Relaxed structures: Pm-3m Ni3Si(110) on Pm-3m YPd3(110)

3 cells of Ni3Si(110) on 2 of YPd3(110), with [1-11] along [1-10]; the film is strained by −3.6% and −3.6% in the plane and +3.5% along its normal. The learned potential PET-MAD placed the film on the substrate, for up to three pairs of terminations. DFT then relaxed up to 6 Å on each side of the interface, with the rest of the substrate held and the rest of the film rigid, and the same atoms of each slab alone.

The interface (45 Ni, 24 Pd, 15 Si and 8 Y atoms), relaxed in r2SCAN+rVV10:
92
Lattice="0 5.7742 0 -8.1659 0 0 0 0 38.4" pbc="T T F"
Y -4.082 0.006 7.56
Y 0.001 0.006 7.56
Pd -8.165 2.888 7.617
Pd -4.082 2.888 7.617
Pd -6.124 1.43 8.876
Pd -2.042 1.43 8.876
Pd -6.123 4.348 8.876
Pd -2.04 4.348 8.876
Pd -8.164 0.004 10.339
Pd -4.082 0.004 10.339
Y -4.085 2.89 10.396
Y -0.002 2.89 10.396
Pd -6.124 1.442 11.817
Pd -2.041 1.442 11.817
Pd -6.125 4.334 11.816
Pd -2.042 4.334 11.816
Y -8.161 5.771 13.219
Y -4.086 5.766 13.204
Pd -4.079 2.897 13.276
Pd -0.002 2.901 13.276
Pd -2.047 1.485 14.597
Pd -6.129 1.454 14.665
Pd -6.119 4.285 14.709
Pd -2.036 4.377 14.79
Pd -8.046 5.678 16.094
Pd -4.197 5.755 16.054
Y -4.056 2.929 16.185
Y -0.037 2.864 16.191
Pd -2.039 1.05 17.185
Pd -6.187 1.429 17.433
Pd -6.073 4.349 17.768
Pd -1.783 4.308 17.909
Ni -4.271 0.285 18.526
Ni -0.078 0.485 18.584
Ni -3.064 2.42 18.822
Ni -5.239 2.317 19.621
Ni -7.85 4.037 19.551
Si -6.374 0.27 19.748
Si -0.993 2.207 19.73
Ni -2.292 0.317 19.771
Si -3.854 4.227 19.774
Ni -1.739 4.064 20.876
Ni -0.292 0.193 21.013
Ni -4.463 0.311 20.973
Ni -7.188 2.19 20.976
Ni -5.873 4.154 20.983
Ni -3.154 2.19 21.125
Si -2.374 0.266 22.248
Ni -1.046 2.185 22.242
Ni -3.771 4.163 22.242
Ni -6.468 0.298 22.295
Si -5.157 2.231 22.279
Si -7.863 4.11 22.274
Ni -4.426 0.296 23.519
Ni -0.36 0.282 23.532
Ni -7.18 2.216 23.534
Ni -5.801 4.137 23.535
Ni -1.72 4.137 23.494
Ni -3.082 2.228 23.561
Si -6.491 0.281 24.796
Ni -2.408 0.281 24.796
Ni -5.13 2.206 24.796
Si -1.047 2.206 24.796
Ni -7.852 4.131 24.796
Si -3.769 4.131 24.796
Ni -0.365 0.283 26.046
Ni -3.087 2.208 26.046
Ni -5.809 4.133 26.046
Ni -4.447 0.285 26.052
Ni -7.169 2.21 26.052
Ni -1.725 4.134 26.052
Ni -6.485 0.291 27.302
Si -2.408 0.281 27.311
Si -5.13 2.205 27.311
Ni -1.041 2.216 27.302
Si -7.851 4.13 27.311
Ni -3.763 4.14 27.302
Ni -0.389 0.25 28.537
Ni -3.111 2.174 28.537
Ni -5.833 4.099 28.537
Ni -4.455 0.274 28.615
Ni -7.177 2.199 28.615
Ni -1.733 4.124 28.615
Si -6.458 0.33 29.726
Si -1.014 2.255 29.726
Si -3.736 4.18 29.726
Ni -2.403 0.288 29.91
Ni -5.125 2.212 29.91
Ni -7.847 4.137 29.91
Ni -0.146 0.597 30.89
Ni -2.868 2.521 30.89
Ni -5.59 4.446 30.89

The strained slab of Pm-3m Ni3Si(110) alone (45 Ni and 15 Si atoms), relaxed in r2SCAN+rVV10:
60
Lattice="0 5.7742 0 -8.1659 0 0 0 0 25.6" pbc="T T F"
Ni -4.501 0.173 6.645
Ni -0.138 0.654 6.712
Ni -2.972 2.294 6.654
Ni -2.338 0.227 7.695
Ni -5.137 2.229 7.722
Ni -7.899 4.19 7.699
Si -6.437 0.289 7.822
Si -3.756 4.125 7.771
Si -1.058 2.283 7.85
Ni -7.186 2.223 8.949
Ni -5.809 4.144 8.949
Ni -4.406 0.28 9.037
Ni -3.087 2.188 9.049
Ni -1.75 4.13 9.002
Ni -0.381 0.271 9.07
Ni -6.476 0.299 10.269
Si -2.395 0.286 10.308
Si -5.142 2.222 10.272
Ni -1.032 2.223 10.302
Si -7.837 4.135 10.28
Ni -3.776 4.129 10.29
Ni -4.444 0.291 11.549
Ni -7.159 2.216 11.543
Ni -5.812 4.144 11.544
Ni -0.35 0.288 11.561
Ni -3.088 2.214 11.555
Ni -1.723 4.143 11.552
Si -6.486 0.288 12.816
Ni -2.403 0.288 12.816
Ni -5.125 2.213 12.816
Si -1.042 2.213 12.816
Ni -7.847 4.138 12.816
Si -3.764 4.138 12.816
Ni -4.443 0.292 14.072
Ni -0.361 0.29 14.066
Ni -7.165 2.217 14.072
Ni -3.083 2.215 14.066
Ni -5.805 4.14 14.066
Ni -1.721 4.141 14.072
Ni -6.481 0.298 15.322
Si -2.403 0.287 15.331
Si -5.125 2.212 15.331
Ni -1.037 2.223 15.322
Si -7.847 4.137 15.331
Ni -3.759 4.147 15.322
Ni -4.45 0.281 16.635
Ni -0.385 0.257 16.557
Ni -7.172 2.206 16.635
Ni -3.107 2.181 16.557
Ni -5.829 4.106 16.557
Ni -1.728 4.131 16.635
Si -6.454 0.337 17.747
Si -1.01 2.262 17.747
Si -3.732 4.187 17.747
Ni -2.399 0.295 17.931
Ni -5.121 2.22 17.931
Ni -7.843 4.144 17.931
Ni -0.142 0.604 18.91
Ni -2.864 2.528 18.91
Ni -5.585 4.453 18.91

The interface (45 Ni, 24 Pd, 15 Si and 8 Y atoms), relaxed in r2SCAN+rVV10:
92
Lattice="0 5.7742 0 -8.1659 0 0 0 0 36" pbc="T T F"
Y -4.082 0.006 6.578
Y 0.001 0.006 6.578
Pd -8.165 2.888 6.634
Pd -4.082 2.888 6.634
Pd -6.124 1.43 7.893
Pd -2.042 1.43 7.893
Pd -6.123 4.348 7.893
Pd -2.04 4.348 7.893
Pd -8.164 0.004 9.357
Pd -4.082 0.004 9.357
Y -4.085 2.89 9.414
Y -0.002 2.89 9.414
Pd -6.124 1.442 10.835
Pd -2.041 1.442 10.835
Pd -6.125 4.334 10.833
Pd -2.042 4.334 10.833
Pd -4.083 2.905 12.284
Pd -0.003 2.902 12.28
Y -8.159 5.771 12.259
Y -4.091 5.765 12.258
Pd -6.114 1.485 13.642
Pd -2.041 1.471 13.623
Pd -6.14 4.334 13.767
Pd -2.038 4.346 13.757
Y -4.056 2.934 15.185
Y -0.012 2.87 15.165
Pd -4.107 5.708 15.156
Pd -0.003 5.755 15.15
Pd -2.085 1.304 16.288
Pd -6.024 1.363 16.313
Pd -6.326 4.41 16.685
Pd -2.027 4.47 16.665
Ni -4.211 4.451 18.066
Ni -7.186 0.576 18.234
Si -0.188 4.413 18.25
Si -2.95 0.59 18.334
Ni -1.5 2.533 18.261
Si -5.662 2.581 18.265
Ni -5.007 0.626 19.351
Ni -3.628 2.538 19.412
Ni -6.306 4.459 19.422
Ni -0.938 0.61 19.516
Ni -7.667 2.514 19.489
Ni -2.259 4.449 19.455
Ni -2.981 0.603 20.736
Ni -5.645 2.528 20.729
Ni -0.205 4.447 20.725
Si -4.304 4.458 20.716
Si -7.024 0.6 20.752
Si -1.579 2.527 20.764
Ni -4.996 0.603 21.984
Ni -0.914 0.598 22.006
Ni -7.697 2.524 22.009
Ni -3.62 2.53 21.994
Ni -6.336 4.447 21.982
Ni -2.264 4.455 21.985
Ni -7.028 0.595 23.259
Si -2.949 0.605 23.275
Si -5.66 2.526 23.271
Ni -1.581 2.531 23.259
Si -0.219 4.45 23.267
Ni -4.303 4.455 23.253
Ni -4.985 0.603 24.524
Ni -0.902 0.603 24.524
Ni -7.707 2.527 24.524
Ni -3.624 2.527 24.524
Ni -6.346 4.452 24.524
Ni -2.263 4.452 24.524
Si -7.025 0.603 25.781
Ni -2.943 0.603 25.777
Ni -5.665 2.528 25.777
Si -1.581 2.528 25.781
Si -4.303 4.452 25.781
Ni -0.221 4.452 25.777
Ni -4.985 0.603 27.015
Ni -0.903 0.601 27.019
Ni -7.707 2.527 27.015
Ni -3.625 2.526 27.019
Ni -6.347 4.45 27.019
Ni -2.263 4.452 27.015
Ni -7.025 0.604 28.282
Si -2.942 0.605 28.338
Si -5.664 2.529 28.338
Ni -1.581 2.529 28.282
Ni -4.303 4.454 28.282
Si -0.22 4.454 28.338
Ni -4.97 0.624 29.468
Ni -0.913 0.587 29.47
Ni -7.692 2.549 29.468
Ni -3.635 2.512 29.47
Ni -6.357 4.437 29.47
Ni -2.248 4.473 29.468

The strained slab of Pm-3m Ni3Si(110) alone (45 Ni and 15 Si atoms), relaxed in r2SCAN+rVV10:
60
Lattice="0 5.7742 0 -8.1659 0 0 0 0 25.6" pbc="T T F"
Ni -7.029 0.608 7.147
Ni -1.584 2.533 7.148
Ni -4.307 4.458 7.148
Si -2.946 0.608 7.322
Si -5.668 2.533 7.322
Si -0.224 4.457 7.322
Ni -4.991 0.603 8.384
Ni -0.901 0.613 8.383
Ni -7.712 2.528 8.384
Ni -3.624 2.538 8.383
Ni -6.346 4.463 8.383
Ni -2.268 4.452 8.383
Si -7.029 0.608 9.697
Ni -2.946 0.608 9.71
Ni -5.668 2.533 9.71
Si -1.585 2.533 9.696
Si -4.307 4.457 9.696
Ni -0.224 4.457 9.71
Ni -4.989 0.607 10.946
Ni -0.903 0.609 10.946
Ni -7.711 2.532 10.946
Ni -3.625 2.533 10.945
Ni -6.347 4.458 10.945
Ni -2.267 4.457 10.946
Ni -7.029 0.607 12.21
Si -2.946 0.608 12.234
Si -5.668 2.532 12.234
Ni -1.585 2.532 12.21
Ni -4.307 4.457 12.21
Si -0.224 4.457 12.234
Ni -4.988 0.607 13.476
Ni -0.905 0.607 13.476
Ni -7.71 2.532 13.476
Ni -3.627 2.532 13.476
Ni -6.349 4.457 13.476
Ni -2.266 4.457 13.476
Si -7.029 0.608 14.733
Ni -2.946 0.608 14.729
Ni -5.668 2.532 14.729
Si -1.585 2.532 14.733
Si -4.306 4.457 14.733
Ni -0.224 4.457 14.729
Ni -4.988 0.607 15.966
Ni -0.906 0.605 15.97
Ni -7.71 2.532 15.966
Ni -3.628 2.53 15.97
Ni -6.35 4.455 15.97
Ni -2.266 4.457 15.966
Ni -7.029 0.609 17.233
Ni -1.585 2.533 17.233
Ni -4.306 4.458 17.233
Si -2.945 0.609 17.29
Si -5.667 2.534 17.29
Si -0.223 4.459 17.29
Ni -4.973 0.628 18.42
Ni -0.916 0.592 18.421
Ni -3.638 2.517 18.421
Ni -7.695 2.553 18.42
Ni -6.36 4.441 18.421
Ni -2.251 4.478 18.42

The interface (45 Ni, 24 Pd, 15 Si and 8 Y atoms), relaxed in r2SCAN+rVV10:
92
Lattice="0 5.7742 0 -8.1659 0 0 0 0 38.4" pbc="T T F"
Pd -6.122 1.4 7.497
Pd -2.039 1.4 7.497
Pd -6.124 4.382 7.498
Pd -2.041 4.382 7.498
Pd -8.163 0.005 8.803
Pd -4.08 0.005 8.803
Y -8.165 2.891 8.753
Y -4.082 2.891 8.753
Pd -6.124 1.462 10.257
Pd -2.041 1.462 10.257
Pd -6.124 4.317 10.256
Pd -2.041 4.317 10.256
Y -4.082 0.002 11.632
Y 0.001 0.002 11.632
Pd -4.083 2.89 11.678
Pd 0 2.89 11.678
Pd -6.117 1.426 13.109
Pd -2.052 1.423 13.111
Pd -6.119 4.351 13.099
Pd -2.05 4.352 13.115
Y -0.021 2.884 14.433
Y -4.064 2.887 14.492
Pd -0.019 0.007 14.584
Pd -4.072 5.764 14.594
Pd -6.121 4.345 15.936
Pd -6.103 1.423 15.965
Pd -2.071 1.409 16.041
Pd -2.039 4.356 16.055
Pd -8.112 2.9 17.208
Pd -4.218 2.887 17.395
Y -8.059 0.082 17.501
Y -4.137 5.675 17.535
Ni -2.415 1.789 18.596
Ni -6.29 2.133 18.614
Ni -1.455 4.011 18.649
Ni -0.399 1.928 19.724
Ni -5.989 5.717 19.728
Ni -3.406 3.826 19.79
Si -7.365 3.851 19.783
Si -1.933 0.006 19.908
Si -4.518 1.866 19.885
Ni -5.371 3.832 21.045
Ni -8.042 5.741 20.998
Ni -6.64 1.868 21.084
Ni -2.527 1.896 21.071
Ni -1.242 3.829 21.065
Ni -3.956 5.75 21.053
Ni -4.603 1.912 22.327
Si -0.516 1.897 22.328
Ni -7.362 3.828 22.325
Si -3.277 3.833 22.327
Si -5.985 5.745 22.348
Ni -1.896 5.749 22.346
Ni -6.657 1.904 23.594
Ni -2.573 1.905 23.593
Ni -5.305 3.827 23.59
Ni -1.222 3.825 23.598
Ni -8.019 5.755 23.585
Ni -3.942 5.753 23.599
Si -4.622 1.9 24.86
Ni -0.539 1.9 24.86
Si -7.344 3.825 24.86
Ni -3.261 3.825 24.86
Ni -5.983 5.75 24.86
Si -1.9 5.75 24.86
Ni -6.663 1.902 26.11
Ni -2.579 1.904 26.116
Ni -5.3 3.829 26.116
Ni -1.219 3.827 26.11
Ni -8.022 5.753 26.116
Ni -3.941 5.752 26.11
Ni -4.616 1.91 27.367
Si -0.539 1.899 27.375
Ni -7.338 3.834 27.367
Si -3.261 3.824 27.375
Si -5.983 5.749 27.375
Ni -1.894 5.759 27.367
Ni -6.687 1.869 28.601
Ni -1.243 3.793 28.601
Ni -3.965 5.718 28.601
Ni -2.586 1.893 28.679
Ni -5.308 3.818 28.679
Ni -8.03 5.743 28.679
Si -1.867 0.024 29.791
Si -4.589 1.949 29.791
Si -7.311 3.874 29.791
Ni -0.535 1.907 29.975
Ni -3.257 3.831 29.975
Ni -5.979 5.756 29.975
Ni -3.721 0.291 30.954
Ni -6.443 2.216 30.954
Ni -0.999 4.14 30.954
